Relaxed structures from a DFT study of Bi on Ti's site in TiO2 (I41/amd)

They can include metastable forms and reference structures, such as a clean host or a free molecule. Learned potentials proposed many of the starting structures, and made any amorphous part.

A periodic cell (BiO108Ti53, charge -1), relaxed in r2SCAN:
162
Lattice="-3.7774 7.5549 9.5809 -7.5549 3.7774 -9.5809 -13.221 -1.8887 4.7904" pbc="T T T"
Ti -9.432 3.786 -7.164
O -11.342 3.802 -6.807
O -7.542 3.765 -6.773
O -13.24 3.738 -5.214
O -9.43 3.75 -5.205
Ti -15.12 3.787 -4.79
Ti -11.344 3.777 -4.843
Ti -7.551 3.777 -4.786
O -11.343 5.579 -4.494
O -15.071 1.907 -4.365
O -11.313 1.856 -4.401
O -7.533 1.884 -4.382
O -3.761 1.89 -4.383
O -7.565 5.664 -4.38
O -18.852 1.902 -4.34
O -11.315 7.372 -2.995
O -11.325 3.746 -2.844
O -18.907 3.791 -2.792
O -15.136 3.796 -2.804
O -7.545 3.773 -2.806
Ti -18.875 1.904 -2.369
Ti -15.111 1.909 -2.397
Ti -11.313 1.872 -2.426
Ti -7.549 1.887 -2.401
Ti -3.775 1.886 -2.395
Ti -11.328 5.601 -2.444
Ti -15.115 5.675 -2.387
Ti -7.555 5.665 -2.395
O -16.995 1.923 -1.975
O -13.217 1.915 -2.024
O -9.433 1.882 -2.006
O -5.665 1.887 -1.988
O -9.438 5.635 -1.991
O -17.005 5.66 -1.969
O -13.225 5.652 -1.99
O -18.88 1.906 -0.387
O -11.314 1.945 -0.441
O -7.561 1.892 -0.42
O -3.779 1.872 -0.407
O -15.112 1.953 -0.419
O -18.897 5.659 -0.4
O -15.115 5.692 -0.404
O -11.326 5.712 -0.438
O -7.554 5.676 -0.41
Ti -13.21 1.924 -0.058
O -11.334 9.439 -0.093
Ti -16.986 1.896 0.006
Ti -9.447 1.893 -0.01
Ti -5.674 1.876 -0.005
Ti -1.881 1.874 -0.011
Ti -20.779 5.673 0.005
Ti -17.003 5.669 0.012
Ti -13.213 5.679 -0.012
Ti -9.451 5.669 -0.004
Ti -5.667 5.662 -0.003
Ti -13.277 9.436 0.118
Ti -9.44 9.442 0.119
O -13.218 0.107 0.281
O -9.47 0.004 0.406
O -5.731 0.001 0.42
O -1.923 0.003 0.434
O -17.002 3.783 0.421
O -13.208 3.833 0.402
O -9.437 3.786 0.401
O -5.684 3.769 0.389
O -17.055 7.536 0.442
O -13.254 7.55 0.456
O -9.395 7.542 0.452
O -13.22 1.937 1.942
O -16.998 1.887 1.989
O -9.438 1.895 1.97
O -5.701 1.885 1.977
O -1.832 1.886 1.981
O -20.746 5.659 1.993
O -16.992 5.655 2.007
O -13.192 5.671 2.009
O -9.48 5.653 1.993
O -5.654 5.653 1.984
O -17.025 9.438 2.025
O -13.274 9.445 2.08
O -9.374 9.442 2.084
Ti -9.453 0.005 2.388
Ti -5.687 0.001 2.398
Ti -13.217 0.085 2.35
Ti -16.997 3.771 2.402
Ti -13.213 3.804 2.393
Ti -9.445 3.775 2.39
Ti -5.682 3.764 2.37
Ti -20.711 7.549 2.445
Ti -16.983 7.535 2.427
Ti -13.206 7.541 2.433
Ti -9.43 7.534 2.422
O -3.776 3.707 2.708
O -15.11 0.023 2.796
O -7.574 0.026 2.805
O -11.33 0.051 2.804
O -18.883 3.767 2.807
O -15.104 3.781 2.801
O -11.33 3.763 2.809
O -7.569 3.797 2.793
O -18.856 7.547 2.845
O -15.101 7.533 2.808
O -7.553 7.498 2.811
O -11.318 7.575 2.817
O -22.482 7.536 2.997
O -5.68 3.742 4.341
O -13.217 -0.034 4.352
O -9.45 -0.011 4.383
O -16.994 3.755 4.383
O -13.213 3.77 4.382
O -9.439 3.774 4.38
O -16.967 7.536 4.402
O -13.201 7.529 4.399
O -9.428 7.529 4.406
O -20.689 7.566 4.495
Ti -3.777 3.773 4.672
Ti -11.339 0 4.794
Ti -15.106 3.768 4.779
Ti -11.33 3.774 4.791
Ti -7.556 3.783 4.788
Ti -7.541 7.547 4.802
Ti -18.887 7.566 4.845
Ti -15.112 7.556 4.791
Ti -11.324 7.55 4.803
O -3.774 5.668 4.885
O -15.085 1.872 5.176
O -11.33 1.884 5.202
O -7.544 1.895 5.199
O -15.085 5.645 5.183
O -18.861 5.652 5.206
O -11.325 5.658 5.2
O -7.522 5.662 5.23
O -15.131 3.762 6.765
O -11.319 3.774 6.773
O -7.607 3.775 6.778
O -15.088 7.546 6.774
O -11.337 7.549 6.781
O -18.912 7.564 6.808
O -7.579 7.555 6.786
Ti -15.097 5.651 7.149
Ti -15.089 1.874 7.161
Ti -11.331 1.89 7.192
Ti -18.897 5.654 7.165
Ti -11.359 5.657 7.19
Ti -7.64 5.661 7.232
Bi -3.788 5.676 7.186
O -17 5.719 7.502
O -13.209 1.925 7.589
O -13.226 5.636 7.573
O -9.492 5.665 7.64
O -5.874 5.638 7.788
O -15.098 1.839 9.13
O -18.891 5.699 9.148
O -15.105 5.699 9.126
O -11.388 5.653 9.18
O -7.663 5.662 9.301
Ti -16.991 5.721 9.464
Ti -13.234 5.658 9.594
Ti -9.479 5.655 9.64
O -13.268 3.771 10.02
O -16.971 5.874 11.375
O -13.208 5.67 11.573
